Relaxed structures: Fd-3m LaNi2(100) on Fm-3m CaS(100)

5 cells of LaNi2(100) on 8 of CaS(100), with [031] along [001]; the film is strained by −1.2% and −1.2% in the plane and +1.8% along its normal. The learned potential PET-MAD placed the film on the substrate, for up to three pairs of terminations. DFT then relaxed up to 6 Å on each side of the interface, with the rest of the substrate held and the rest of the film rigid, and the same atoms of each slab alone.

The strained slab of Fd-3m LaNi2(100) alone (35 La and 70 Ni atoms), relaxed in r2SCAN+rVV10:
105
Lattice="8.0386 8.0386 0 -8.0386 8.0386 0 0 0 25.92" pbc="T T F"
La -4.057 10.043 6.576
La -0.704 8.347 6.679
La -2.835 5.12 6.975
La 2.239 5.489 7.624
La 0.275 11.71 8.039
La 3.857 9.671 8.063
La -0.106 0.84 8.152
Ni -4.516 4.562 8.723
Ni -2.605 9.658 8.698
Ni -5.368 10.571 8.678
Ni 0.379 3.379 8.753
Ni -2.121 3.691 8.791
Ni 4.341 7.137 8.758
Ni 1.888 7.909 8.765
Ni 1.24 13.844 8.757
Ni -1.2 14.542 8.776
Ni -0.341 8.976 8.896
La -4.646 7.543 9.288
La -3.121 12.484 9.456
La -0.326 6.059 9.672
Ni 1.255 1.554 10.492
Ni 2.006 4.094 10.475
Ni -2.906 5.542 10.494
Ni 2.736 6.375 10.5
Ni -2.055 8.028 10.54
Ni -1.216 10.592 10.524
Ni 4.33 11.071 10.544
Ni -0.443 12.905 10.501
Ni 0.483 15.336 10.499
Ni 3.559 8.811 10.583
La -0.918 3.243 11.219
La 5.745 7.218 11.15
La 2.312 12.924 11.173
La 0.896 8.784 11.264
La -4.056 10.032 11.354
Ni 3.619 4.853 12.292
Ni 1.145 5.634 12.313
Ni -1.225 6.395 12.349
Ni -3.68 7.179 12.286
Ni -5.988 7.964 12.268
Ni -2.068 12.13 12.302
Ni -0.355 0.774 12.376
Ni 5.185 9.633 12.406
Ni 2.802 10.435 12.409
Ni 0.338 11.306 12.382
La 1.589 2.804 13.21
La -3.234 4.412 13.21
La 3.197 7.627 13.21
La -1.627 9.235 13.21
La -0.019 14.058 13.21
Ni -1.225 2.402 14.134
Ni -0.42 4.814 14.137
Ni 5.206 5.617 14.134
Ni -5.243 6.422 14.137
Ni 0.383 7.225 14.134
Ni 6.011 8.03 14.137
Ni -4.44 8.833 14.134
Ni 1.188 9.637 14.137
Ni -3.635 11.245 14.137
Ni 1.991 12.048 14.134
La 2.396 5.214 15.069
La -2.427 6.821 15.069
La -7.25 8.429 15.069
La 4.004 10.037 15.069
La -0.82 11.645 15.069
Ni 0.354 3.214 15.975
Ni -2.002 4 15.974
Ni -4.469 4.822 15.975
Ni 4.429 7.215 15.974
Ni 1.962 8.037 15.975
Ni -0.395 8.823 15.974
Ni -2.861 9.645 15.975
Ni -5.218 10.431 15.974
Ni 1.213 13.646 15.974
Ni -1.254 14.468 15.975
La -0.015 6.019 16.93
La -4.838 7.627 16.93
La 6.416 9.234 16.93
La 1.592 10.842 16.93
La -3.231 12.45 16.93
Ni 1.213 1.662 17.727
Ni 1.971 3.94 17.726
Ni -2.852 5.547 17.726
Ni 2.82 6.485 17.727
Ni -2.003 8.093 17.727
Ni 3.578 8.763 17.726
Ni -1.245 10.37 17.726
Ni 4.428 11.308 17.727
Ni -0.395 12.916 17.727
Ni 0.363 15.194 17.726
Ni -0.416 0.79 19.294
La -0.81 3.603 19.276
Ni 3.592 4.809 19.291
Ni 1.192 5.613 19.294
Ni -1.231 6.417 19.291
La 5.62 6.819 19.276
Ni -3.631 7.221 19.294
Ni -6.055 8.024 19.291
La 0.797 8.427 19.276
Ni 5.199 9.632 19.291
La -4.026 10.034 19.276
Ni 2.8 10.436 19.294
Ni 0.376 11.24 19.291
Ni -2.023 12.044 19.294
La 2.405 13.25 19.276
